Relaxed structures from a DFT study of Cl at the coincidence interface of Cu(111) with N-terminated wurtzite AlN(000-1)

They can include metastable forms and reference structures, such as a clean host or a free molecule. Learned potentials proposed many of the starting structures, and made any amorphous part.

A periodic cell (Al36ClCu87N36), relaxed in r2SCAN with the first 31 atoms held:
160
Lattice="8.849 2.1896 0 -6.3207 6.5687 0 0 0 24.7168" pbc="T T T"
N 1.268 1.197 20.802
N 4.221 1.946 20.802
N 7.165 2.668 20.793
N -0.849 3.388 20.788
N 2.096 4.128 20.802
N 5.052 4.867 20.788
N -2.939 5.585 20.788
N -0.002 6.317 20.793
N 2.95 7.044 20.793
Al 0.83 2.898 21.421
Al 3.788 3.657 21.421
Al -4.21 4.382 21.43
Al 6.73 4.368 21.43
Al -1.256 5.09 21.43
Al 1.677 5.837 21.444
Al -3.354 7.285 21.421
Al -0.411 8.023 21.444
Al 2.526 8.738 21.444
Cu -1.247 3.169 23.728
Cu 5.062 5.321 23.728
Cu -2.551 5.35 23.728
Cu -0.003 0.985 23.821
Cu 6.315 3.136 23.768
Cu 0.018 5.347 23.768
Cu 2.548 5.335 23.821
Cu -5.069 5.356 23.768
Cu -1.281 7.52 23.821
Cu 1.264 7.533 23.75
Cu 2.514 0.971 23.884
Cu 3.793 3.137 23.884
Cu 1.278 3.162 23.884
Cu -3.803 4.601 1.12
Cu -1.27 4.615 1.12
Cu 6.326 4.605 1.121
Cu -0.011 2.425 1.171
Cu 2.526 2.417 1.214
Cu 5.069 2.409 1.187
Cu 7.581 2.412 1.162
Cu 1.262 4.624 1.187
Cu 3.8 4.611 1.171
Cu -5.075 6.789 1.185
Cu -2.533 6.786 1.171
Cu 0.003 6.798 1.161
Cu 2.52 6.801 1.163
Cu -1.275 1.683 3.214
Cu 1.25 1.683 3.231
Cu 3.793 1.678 3.232
Cu 6.321 1.678 3.23
Cu -2.535 3.874 3.193
Cu -0.015 3.877 3.216
Cu 2.525 3.881 3.233
Cu 5.058 3.878 3.216
Cu -3.798 6.056 3.215
Cu -1.268 6.059 3.213
Cu 1.261 6.069 3.232
Cu 3.79 6.067 3.215
Cu 2.516 8.251 3.232
Cu 2.514 0.949 5.277
Cu -0.009 0.951 5.292
Cu -1.274 3.142 5.277
Cu 1.256 3.145 5.278
Cu 3.788 3.137 5.278
Cu 6.319 3.133 5.276
Cu -5.071 5.327 5.276
Cu -2.54 5.329 5.278
Cu -0.006 5.335 5.277
Cu 2.523 5.33 5.293
Cu 5.053 5.325 5.279
Cu -1.271 7.515 5.289
Cu 1.257 7.517 5.309
Cu -0.004 2.412 7.338
Cu 2.518 2.403 7.328
Cu 5.062 2.407 7.332
Cu -3.814 4.57 7.328
Cu -1.284 4.609 7.323
Cu 1.24 4.603 7.339
Cu 3.788 4.579 7.343
Cu 6.334 4.591 7.337
Cu -5.068 6.763 7.34
Cu -2.55 6.787 7.338
Cu 7.589 2.398 7.363
Cu -0.015 6.794 7.371
Cu 2.511 6.771 7.369
Cu -1.181 1.638 9.395
Cu 1.28 1.634 9.414
Cu 3.801 1.717 9.413
Cu -0.025 3.867 9.375
Cu 2.473 3.857 9.417
Cu 5.073 3.86 9.368
Cu -3.814 6.033 9.38
Cu 3.716 5.969 9.409
Cu -1.295 6.148 9.409
Cu 6.361 1.746 9.468
Cu 1.165 6.053 9.466
Cu 2.562 8.152 9.466
Cl -2.517 4.091 10.323
Cu 2.662 0.885 11.408
Cu 1.104 3.056 11.406
Cu 3.803 3.332 11.402
Cu 0.096 0.751 11.461
Cu 6.423 3.518 11.452
Cu -4.826 5.063 11.464
Cu -0.343 5.258 11.468
Cu 2.303 5.332 11.468
Cu -1.161 7.726 11.47
Cu 1.25 7.508 11.578
N 6.712 4.331 13.23
N -4.244 4.418 13.245
N -1.211 5.103 13.249
N 2.956 0.733 13.307
N 8.821 2.192 13.309
N 0.846 2.901 13.31
N 3.776 3.644 13.307
N 1.703 5.851 13.309
N -0.418 7.997 13.306
Al -0.872 3.375 13.776
Al 5.044 4.896 13.774
Al -2.915 5.578 13.776
Al 1.269 1.205 13.891
Al 4.212 1.948 13.892
Al 7.139 2.677 13.905
Al 2.097 4.125 13.894
Al 0.004 6.299 13.914
Al 2.962 7.066 13.912
N -0.852 3.386 15.735
N 5.048 4.87 15.734
N -2.938 5.588 15.736
N 1.264 1.204 15.792
N 4.216 1.942 15.792
N 7.155 2.664 15.8
N 2.101 4.131 15.793
N 0.008 6.317 15.805
N 2.945 7.057 15.804
Al -1.266 5.086 16.35
Al 8.843 2.189 16.395
Al 0.828 2.911 16.366
Al 3.797 3.654 16.366
Al -4.201 4.379 16.351
Al 6.727 4.381 16.352
Al 1.69 5.832 16.397
Al -3.366 7.28 16.367
Al -0.426 8.017 16.395
N 0.838 2.909 18.284
N 3.792 3.645 18.283
N -4.211 4.376 18.27
N 6.734 4.372 18.271
N -1.262 5.094 18.27
N 1.688 5.831 18.298
N -3.368 7.288 18.284
N -0.424 8.018 18.296
N 2.525 8.753 18.296
Al 1.266 1.206 18.884
Al 4.213 1.941 18.884
Al 7.159 2.672 18.882
Al -0.849 3.393 18.873
Al 2.103 4.126 18.884
Al 5.054 4.865 18.873
Al -2.943 5.585 18.873
Al -0.002 6.312 18.881
Al 2.954 7.049 18.881

A periodic cell (Al36ClCu87N36), relaxed in r2SCAN with the first 31 atoms held:
160
Lattice="8.849 2.1896 0 -6.3207 6.5687 0 0 0 24.7168" pbc="T T T"
N 1.268 1.197 20.802
N 4.221 1.946 20.802
N 7.165 2.668 20.793
N -0.849 3.388 20.788
N 2.096 4.128 20.802
N 5.052 4.867 20.788
N -2.939 5.585 20.788
N -0.002 6.317 20.793
N 2.95 7.044 20.793
Al 0.83 2.898 21.421
Al 3.788 3.657 21.421
Al -4.21 4.382 21.43
Al 6.73 4.368 21.43
Al -1.256 5.09 21.43
Al 1.677 5.837 21.444
Al -3.354 7.285 21.421
Al -0.411 8.023 21.444
Al 2.526 8.738 21.444
Cu -1.247 3.169 23.728
Cu 5.062 5.321 23.728
Cu -2.551 5.35 23.728
Cu -0.003 0.985 23.821
Cu 6.315 3.136 23.768
Cu 0.018 5.347 23.768
Cu 2.548 5.335 23.821
Cu -5.069 5.356 23.768
Cu -1.281 7.52 23.821
Cu 1.264 7.533 23.75
Cu 2.514 0.971 23.884
Cu 3.793 3.137 23.884
Cu 1.278 3.162 23.884
Cu -3.8 4.604 1.115
Cu -1.269 4.619 1.115
Cu 6.328 4.61 1.115
Cu -0.009 2.425 1.163
Cu 2.527 2.421 1.201
Cu 5.069 2.416 1.175
Cu 7.583 2.414 1.151
Cu 1.261 4.625 1.176
Cu 3.799 4.615 1.164
Cu -5.07 6.791 1.175
Cu -2.529 6.792 1.163
Cu 0.005 6.803 1.151
Cu 2.522 6.803 1.152
Cu -1.274 1.691 3.2
Cu 1.258 1.685 3.215
Cu 3.794 1.69 3.215
Cu 6.319 1.69 3.205
Cu -2.532 3.879 3.189
Cu -0.016 3.874 3.2
Cu 2.52 3.882 3.217
Cu 5.054 3.89 3.202
Cu -3.787 6.061 3.201
Cu -1.266 6.063 3.201
Cu 1.258 6.069 3.206
Cu 3.792 6.071 3.203
Cu 2.524 8.255 3.205
Cu 1.259 7.528 5.241
Cu -0.004 0.96 5.254
Cu 2.528 0.957 5.261
Cu -1.275 3.147 5.282
Cu 1.254 3.143 5.261
Cu 3.784 3.155 5.26
Cu 6.309 3.158 5.254
Cu -5.053 5.34 5.254
Cu -2.53 5.336 5.281
Cu -0.01 5.329 5.254
Cu 2.522 5.336 5.254
Cu 5.051 5.344 5.281
Cu -1.271 7.53 5.253
Cu 0.008 2.409 7.326
Cu 2.52 2.415 7.323
Cu 5.027 2.438 7.301
Cu 7.585 2.422 7.273
Cu -3.803 4.603 7.348
Cu -1.27 4.607 7.349
Cu 1.247 4.574 7.303
Cu 3.771 4.593 7.327
Cu 6.316 4.601 7.348
Cu -5.035 6.801 7.301
Cu -2.539 6.811 7.327
Cu -0.019 6.795 7.275
Cu 2.524 6.782 7.275
Cu 6.247 1.76 9.248
Cu 2.621 8.27 9.25
Cu 1.224 5.966 9.251
Cu -1.209 1.697 9.371
Cu 1.295 1.661 9.427
Cu 3.787 1.727 9.427
Cu -2.535 3.874 9.434
Cu -0.049 3.878 9.447
Cu 2.485 3.851 9.428
Cu 5.077 3.907 9.445
Cu -3.783 6.024 9.445
Cu 3.768 6.002 9.372
Cu -1.315 6.109 9.372
Cl 1.255 7.526 10.944
Cu -2.285 2.379 11.409
Cu -3.957 4.418 11.41
Cu -1.358 4.842 11.41
Cu 0.157 0.7 11.456
Cu 2.715 0.847 11.453
Cu 1.076 3.037 11.453
Cu 3.789 3.363 11.453
Cu 2.231 5.329 11.458
Cu -1.126 7.789 11.459
N 0.002 0.036 13.311
N -4.207 4.378 13.299
N 6.728 4.368 13.298
N -1.259 5.085 13.298
N 1.725 5.801 13.311
N -0.465 7.995 13.312
N 0.853 2.916 13.361
N 3.793 3.623 13.361
N -3.385 7.292 13.361
Al 7.136 2.651 13.829
Al 0.024 6.297 13.829
Al 2.951 7.073 13.829
Al 1.258 1.214 13.929
Al 4.207 1.926 13.93
Al -0.843 3.382 13.868
Al 2.116 4.123 13.93
Al 5.045 4.859 13.868
Al -2.94 5.59 13.869
N 1.264 1.21 15.831
N 4.209 1.933 15.831
N 7.152 2.662 15.769
N -0.845 3.389 15.79
N 2.11 4.122 15.831
N 5.051 4.859 15.79
N -2.944 5.586 15.79
N 0.008 6.306 15.769
N 2.952 7.055 15.769
Al 0.838 2.912 16.398
Al 3.797 3.64 16.398
Al 6.736 4.362 16.366
Al -1.257 5.096 16.366
Al 1.692 5.837 16.368
Al 4.632 6.565 16.366
Al -3.373 7.282 16.398
Al -0.417 8.007 16.368
Al 2.516 8.749 16.368
N 0.84 2.909 18.309
N 3.793 3.641 18.309
N 6.738 4.366 18.285
N -1.26 5.097 18.285
N 1.688 5.833 18.289
N 4.634 6.564 18.285
N -3.37 7.286 18.309
N -0.419 8.013 18.288
N 2.523 8.748 18.288
Al 1.261 1.201 18.882
Al 4.219 1.936 18.882
Al 7.16 2.664 18.876
Al -0.849 3.392 18.873
Al 2.104 4.131 18.882
Al 5.056 4.863 18.873
Al -2.944 5.582 18.873
Al 0.003 6.314 18.876
Al 2.949 7.049 18.876

A periodic cell (Al36ClCu87N36), relaxed in r2SCAN with the first 31 atoms held:
160
Lattice="8.849 2.1896 0 -6.3207 6.5687 0 0 0 24.7168" pbc="T T T"
N 1.268 1.197 20.802
N 4.221 1.946 20.802
N 7.165 2.668 20.793
N -0.849 3.388 20.788
N 2.096 4.128 20.802
N 5.052 4.867 20.788
N -2.939 5.585 20.788
N -0.002 6.317 20.793
N 2.95 7.044 20.793
Al 0.83 2.898 21.421
Al 3.788 3.657 21.421
Al -4.21 4.382 21.43
Al 6.73 4.368 21.43
Al -1.256 5.09 21.43
Al 1.677 5.837 21.444
Al -3.354 7.285 21.421
Al -0.411 8.023 21.444
Al 2.526 8.738 21.444
Cu -1.247 3.169 23.728
Cu 5.062 5.321 23.728
Cu -2.551 5.35 23.728
Cu -0.003 0.985 23.821
Cu 6.315 3.136 23.768
Cu 0.018 5.347 23.768
Cu 2.548 5.335 23.821
Cu -5.069 5.356 23.768
Cu -1.281 7.52 23.821
Cu 1.264 7.533 23.75
Cu 2.514 0.971 23.884
Cu 3.793 3.137 23.884
Cu 1.278 3.162 23.884
Cu -3.77 4.594 1.117
Cu -1.237 4.605 1.119
Cu 6.358 4.596 1.12
Cu 0.021 2.415 1.176
Cu 2.555 2.411 1.21
Cu 5.1 2.402 1.179
Cu 7.614 2.404 1.162
Cu 1.292 4.615 1.186
Cu 3.829 4.603 1.17
Cu -5.043 6.781 1.182
Cu -2.501 6.778 1.168
Cu 0.035 6.791 1.161
Cu 2.55 6.792 1.161
Cu -1.216 1.669 3.216
Cu 1.313 1.666 3.229
Cu 3.851 1.665 3.222
Cu 6.379 1.669 3.222
Cu -2.472 3.858 3.192
Cu 0.045 3.86 3.224
Cu 2.581 3.865 3.23
Cu 5.117 3.863 3.212
Cu -3.735 6.04 3.212
Cu -1.208 6.039 3.21
Cu 1.315 6.052 3.229
Cu 3.852 6.055 3.207
Cu 2.582 8.233 3.226
Cu 0.082 0.928 5.273
Cu 2.606 0.926 5.274
Cu -1.188 3.117 5.291
Cu 1.345 3.123 5.279
Cu 3.876 3.112 5.27
Cu 6.4 3.119 5.288
Cu -4.973 5.301 5.288
Cu -2.456 5.301 5.276
Cu 0.076 5.309 5.288
Cu 2.613 5.313 5.267
Cu 5.139 5.306 5.28
Cu -1.185 7.491 5.266
Cu 1.345 7.503 5.282
Cu 0.131 2.388 7.329
Cu 2.622 2.372 7.335
Cu 5.168 2.358 7.322
Cu 7.718 2.384 7.338
Cu 3.884 4.54 7.312
Cu -1.172 4.579 7.347
Cu 1.358 4.575 7.329
Cu -4.95 6.735 7.337
Cu 2.631 6.744 7.335
Cu -2.439 6.76 7.321
Cu 0.116 6.775 7.333
Cu -3.689 4.541 7.37
Cu 6.445 4.569 7.365
Cu 1.437 1.541 9.393
Cu -1.043 1.632 9.377
Cu 3.906 1.696 9.431
Cu 6.533 1.736 9.448
Cu 2.609 3.808 9.38
Cu 5.183 3.807 9.354
Cu 3.873 5.923 9.398
Cu -3.608 5.962 9.421
Cu 1.376 6.058 9.395
Cu -1.142 6.219 9.36
Cu -2.511 3.762 9.513
Cu 2.725 8.13 9.452
Cl -0.297 4.145 10.322
Cu 0.165 0.723 11.439
Cu 2.784 0.797 11.45
Cu 1.385 2.9 11.426
Cu 3.905 3.321 11.407
Cu 6.48 3.822 11.396
Cu -4.462 4.88 11.443
Cu 2.498 5.32 11.448
Cu -1.009 7.801 11.44
Cu -1.995 5.375 11.463
Cu 1.415 7.444 11.553
N 6.694 4.354 13.24
N 1.669 5.86 13.212
N 8.792 2.193 13.275
N 0.818 2.917 13.303
N 3.759 3.652 13.312
N -1.347 5.116 13.298
N 4.584 6.595 13.311
N -0.457 8.005 13.293
N 2.9 0.74 13.389
Al -0.894 3.402 13.771
Al 5.028 4.886 13.818
Al -0.046 6.284 13.824
Al 1.215 1.226 13.905
Al 4.177 1.947 13.9
Al 7.11 2.678 13.869
Al 2.067 4.142 13.869
Al -2.999 5.603 13.921
Al 2.916 7.068 13.89
N -0.875 3.397 15.734
N 1.225 1.212 15.807
N 4.19 1.948 15.802
N 7.13 2.668 15.776
N 2.079 4.143 15.776
N 5.028 4.871 15.756
N -2.985 5.597 15.82
N -0.019 6.313 15.754
N 2.913 7.059 15.789
Al 2.919 0.733 16.39
Al 8.812 2.19 16.391
Al 0.804 2.925 16.362
Al 3.771 3.657 16.37
Al 6.713 4.381 16.352
Al -1.286 5.095 16.352
Al 1.655 5.838 16.382
Al 4.604 6.563 16.378
Al -0.445 8.013 16.372
N 2.935 0.729 18.3
N 8.83 2.185 18.294
N 0.825 2.916 18.282
N 3.776 3.648 18.286
N 6.723 4.373 18.272
N -1.274 5.099 18.273
N 1.67 5.834 18.288
N 4.616 6.564 18.287
N -0.435 8.017 18.284
Al 1.248 1.212 18.885
Al 4.204 1.944 18.883
Al 7.144 2.671 18.88
Al -0.861 3.397 18.872
Al 2.09 4.131 18.884
Al 5.042 4.864 18.875
Al -2.958 5.588 18.869
Al -0.015 6.316 18.882
Al 2.935 7.05 18.885

A periodic cell (Al36ClCu88N36), relaxed in r2SCAN with the first 31 atoms held:
161
Lattice="8.849 2.1896 0 -6.3207 6.5687 0 0 0 24.7168" pbc="T T T"
N 1.268 1.197 20.802
N 4.221 1.946 20.802
N 7.165 2.668 20.793
N -0.849 3.388 20.788
N 2.096 4.128 20.802
N 5.052 4.867 20.788
N -2.939 5.585 20.788
N -0.002 6.317 20.793
N 2.95 7.044 20.793
Al 0.83 2.898 21.421
Al 3.788 3.657 21.421
Al -4.21 4.382 21.43
Al 6.73 4.368 21.43
Al -1.256 5.09 21.43
Al 1.677 5.837 21.444
Al -3.354 7.285 21.421
Al -0.411 8.023 21.444
Al 2.526 8.738 21.444
Cu -1.247 3.169 23.728
Cu 5.062 5.321 23.728
Cu -2.551 5.35 23.728
Cu -0.003 0.985 23.821
Cu 6.315 3.136 23.768
Cu 0.018 5.347 23.768
Cu 2.548 5.335 23.821
Cu -5.069 5.356 23.768
Cu -1.281 7.52 23.821
Cu 1.264 7.533 23.75
Cu 2.514 0.971 23.884
Cu 3.793 3.137 23.884
Cu 1.278 3.162 23.884
Cu -3.773 4.607 1.108
Cu -1.239 4.619 1.107
Cu 6.355 4.607 1.11
Cu 2.549 6.806 1.149
Cu 0.018 2.425 1.165
Cu 2.554 2.421 1.205
Cu 5.095 2.413 1.175
Cu 7.61 2.413 1.153
Cu 1.292 4.629 1.174
Cu 3.829 4.615 1.161
Cu -5.047 6.792 1.176
Cu -2.503 6.792 1.161
Cu 0.033 6.804 1.152
Cu -1.226 1.687 3.196
Cu 1.305 1.685 3.217
Cu 3.846 1.686 3.222
Cu 6.37 1.688 3.213
Cu -2.478 3.883 3.166
Cu 0.043 3.88 3.196
Cu 2.579 3.887 3.212
Cu 5.109 3.886 3.2
Cu -3.739 6.065 3.196
Cu -1.211 6.066 3.193
Cu 1.317 6.076 3.208
Cu 3.845 6.079 3.191
Cu 2.573 8.254 3.214
Cu -1.196 3.152 5.244
Cu 0.076 5.34 5.245
Cu 5.137 5.347 5.246
Cu 0.063 0.959 5.256
Cu 2.592 0.96 5.264
Cu 3.868 3.15 5.264
Cu 1.34 3.151 5.254
Cu 6.388 3.151 5.267
Cu -4.981 5.344 5.255
Cu -2.457 5.341 5.252
Cu 2.613 5.344 5.252
Cu -1.194 7.521 5.267
Cu 1.333 7.529 5.265
Cu 0.104 2.414 7.289
Cu 2.626 2.414 7.325
Cu 5.157 2.399 7.322
Cu 7.688 2.405 7.321
Cu -3.72 4.612 7.312
Cu -1.172 4.626 7.293
Cu 1.383 4.623 7.284
Cu 3.904 4.593 7.299
Cu 6.427 4.606 7.317
Cu -4.973 6.794 7.32
Cu -2.457 6.806 7.316
Cu 0.1 6.801 7.314
Cu 2.626 6.796 7.294
Cu 0.219 3.943 9.247
Cu -1.082 1.595 9.339
Cu -2.535 3.939 9.304
Cu -1.14 6.177 9.334
Cu 1.421 1.628 9.388
Cu 3.916 1.718 9.431
Cu 6.483 1.727 9.427
Cu 2.636 3.865 9.395
Cu 5.17 3.857 9.357
Cu 3.854 5.986 9.37
Cu -3.66 6.061 9.423
Cu 1.356 6.104 9.374
Cu 2.7 8.169 9.411
Cl -1.1 3.349 10.944
Cu 1.38 2.964 11.436
Cu 3.895 3.346 11.418
Cu -4.509 4.904 11.439
Cu 2.391 5.332 11.429
Cu -1.035 7.765 11.445
Cu 0.292 0.644 11.453
Cu 2.796 0.838 11.461
Cu 6.455 3.428 11.466
Cu -1.979 5.448 11.464
Cu 1.381 7.501 11.533
N 1.672 5.848 13.228
N 8.802 2.182 13.297
N 0.818 2.911 13.318
N 3.757 3.635 13.326
N 6.68 4.298 13.292
N -1.344 5.106 13.317
N 4.596 6.581 13.297
N -0.451 7.985 13.312
N 2.904 0.733 13.398
Al -0.908 3.373 13.799
Al 5.029 4.866 13.824
Al -0.04 6.268 13.84
Al 1.22 1.222 13.92
Al 4.184 1.938 13.914
Al 7.119 2.648 13.92
Al 2.071 4.132 13.881
Al -3 5.591 13.928
Al 2.926 7.05 13.89
N -0.876 3.386 15.75
N 1.228 1.205 15.818
N 4.195 1.937 15.813
N 7.137 2.648 15.812
N 2.08 4.133 15.788
N 5.025 4.864 15.769
N -2.984 5.588 15.826
N -0.016 6.302 15.768
N 2.919 7.048 15.792
Al 2.922 0.725 16.398
Al 0.806 2.917 16.373
Al 3.772 3.648 16.378
Al 6.71 4.369 16.359
Al -1.286 5.086 16.36
Al 1.66 5.829 16.388
Al 4.606 6.554 16.387
Al -0.444 7.997 16.39
Al 2.501 8.745 16.405
N 0.826 2.911 18.289
N 3.776 3.642 18.292
N 6.723 4.367 18.278
N -1.273 5.093 18.278
N 1.672 5.829 18.293
N 4.618 6.56 18.293
N -3.385 7.292 18.304
N -0.436 8.01 18.296
N 2.513 8.746 18.304
Al 1.25 1.207 18.889
Al 4.204 1.939 18.887
Al 7.146 2.666 18.882
Al -0.862 3.391 18.875
Al 2.091 4.126 18.886
Al 5.043 4.859 18.878
Al -2.957 5.583 18.873
Al -0.014 6.308 18.886
Al 2.936 7.044 18.89

A periodic cell (Al36ClCu88N36), relaxed in r2SCAN with the first 31 atoms held:
161
Lattice="8.849 2.1896 0 -6.3207 6.5687 0 0 0 24.7168" pbc="T T T"
N 1.268 1.197 20.802
N 4.221 1.946 20.802
N 7.165 2.668 20.793
N -0.849 3.388 20.788
N 2.096 4.128 20.802
N 5.052 4.867 20.788
N -2.939 5.585 20.788
N -0.002 6.317 20.793
N 2.95 7.044 20.793
Al 0.83 2.898 21.421
Al 3.788 3.657 21.421
Al -4.21 4.382 21.43
Al 6.73 4.368 21.43
Al -1.256 5.09 21.43
Al 1.677 5.837 21.444
Al -3.354 7.285 21.421
Al -0.411 8.023 21.444
Al 2.526 8.738 21.444
Cu -1.247 3.169 23.728
Cu 5.062 5.321 23.728
Cu -2.551 5.35 23.728
Cu -0.003 0.985 23.821
Cu 6.315 3.136 23.768
Cu 0.018 5.347 23.768
Cu 2.548 5.335 23.821
Cu -5.069 5.356 23.768
Cu -1.281 7.52 23.821
Cu 1.264 7.533 23.75
Cu 2.514 0.971 23.884
Cu 3.793 3.137 23.884
Cu 1.278 3.162 23.884
Cu -3.787 4.62 1.107
Cu -1.254 4.634 1.107
Cu 6.341 4.621 1.11
Cu 0.02 6.818 1.149
Cu 0.002 2.44 1.164
Cu 2.538 2.436 1.209
Cu 5.083 2.425 1.177
Cu 7.594 2.428 1.156
Cu 1.278 4.643 1.174
Cu 3.814 4.628 1.162
Cu -5.061 6.809 1.177
Cu -2.519 6.806 1.162
Cu 2.536 6.822 1.151
Cu -1.252 1.712 3.199
Cu 1.276 1.717 3.226
Cu 3.816 1.711 3.219
Cu 6.344 1.709 3.22
Cu -2.505 3.905 3.165
Cu 0.016 3.91 3.191
Cu 2.548 3.916 3.221
Cu 5.082 3.909 3.199
Cu -3.769 6.093 3.199
Cu -1.236 6.094 3.188
Cu 1.291 6.105 3.209
Cu 3.821 6.106 3.189
Cu 2.547 8.288 3.217
Cu -1.231 3.187 5.241
Cu -2.496 5.374 5.234
Cu 0.044 5.388 5.239
Cu 5.094 5.378 5.244
Cu 0.02 1.005 5.279
Cu 2.55 0.997 5.267
Cu 1.293 3.197 5.267
Cu 3.823 3.187 5.262
Cu 6.348 3.181 5.262
Cu -5.024 5.384 5.262
Cu 2.577 5.393 5.256
Cu -1.238 7.558 5.269
Cu 1.303 7.576 5.273
Cu 5.094 2.449 7.32
Cu 0.052 2.481 7.329
Cu 2.561 2.462 7.322
Cu 7.626 2.473 7.347
Cu -3.765 4.647 7.295
Cu 3.838 4.644 7.312
Cu 6.379 4.644 7.298
Cu -1.182 4.691 7.252
Cu 1.33 4.68 7.289
Cu -5.035 6.841 7.326
Cu -2.512 6.837 7.307
Cu 0.05 6.873 7.308
Cu 2.562 6.853 7.338
Cu -2.308 4.04 9.198
Cu 5.106 3.855 9.327
Cu 0.09 3.966 9.347
Cu -1.234 6.223 9.347
Cu -1.115 1.743 9.404
Cu 1.331 1.704 9.421
Cu 3.828 1.749 9.403
Cu 6.411 1.796 9.435
Cu 2.52 3.917 9.388
Cu -3.766 6.114 9.36
Cu 1.223 6.146 9.408
Cu 3.727 6.093 9.368
Cu 2.589 8.261 9.45
Cl 5.448 5.498 10.93
Cu 2.689 0.867 11.415
Cu 1.051 3.085 11.41
Cu 3.686 3.246 11.42
Cu -0.676 5.109 11.395
Cu -1.131 7.697 11.44
Cu 0.13 0.806 11.484
Cu 6.502 3.406 11.486
Cu -4.898 5.176 11.512
Cu 2.133 5.332 11.451
Cu 1.289 7.591 11.558
N -1.264 5.056 13.246
N 0.827 2.872 13.319
N 3.769 3.623 13.314
N 6.703 4.285 13.3
N 1.682 5.819 13.307
N 4.573 6.602 13.33
N -3.381 7.281 13.325
N -0.432 7.965 13.294
N 2.489 8.731 13.32
Al -0.888 3.337 13.807
Al 5.027 4.873 13.821
Al -2.949 5.562 13.82
Al 1.256 1.18 13.91
Al 4.201 1.927 13.892
Al 7.128 2.634 13.936
Al 2.088 4.098 13.893
Al -0.022 6.256 13.879
Al 2.926 7.034 13.944
N 1.25 1.185 15.806
N 4.207 1.924 15.796
N 7.144 2.635 15.822
N -0.862 3.369 15.755
N 2.089 4.11 15.796
N 5.035 4.85 15.763
N -2.948 5.575 15.766
N -0.011 6.292 15.786
N 2.921 7.037 15.83
Al 0.818 2.894 16.377
Al 3.784 3.633 16.377
Al 6.717 4.358 16.362
Al -1.277 5.069 16.364
Al 1.668 5.809 16.401
Al 4.631 6.553 16.359
Al -3.376 7.268 16.38
Al -0.439 7.988 16.4
Al 2.511 8.738 16.414
N 0.832 2.899 18.29
N 3.784 3.634 18.29
N 6.728 4.36 18.278
N -1.268 5.084 18.279
N 1.677 5.819 18.301
N 4.63 6.557 18.278
N -3.375 7.281 18.292
N -0.431 8.004 18.3
N 2.519 8.744 18.309
Al 1.26 1.198 18.89
Al 4.208 1.932 18.889
Al 7.151 2.661 18.885
Al -0.856 3.383 18.876
Al 2.097 4.117 18.888
Al 5.048 4.856 18.874
Al -2.95 5.576 18.875
Al -0.009 6.301 18.888
Al 2.946 7.037 18.883
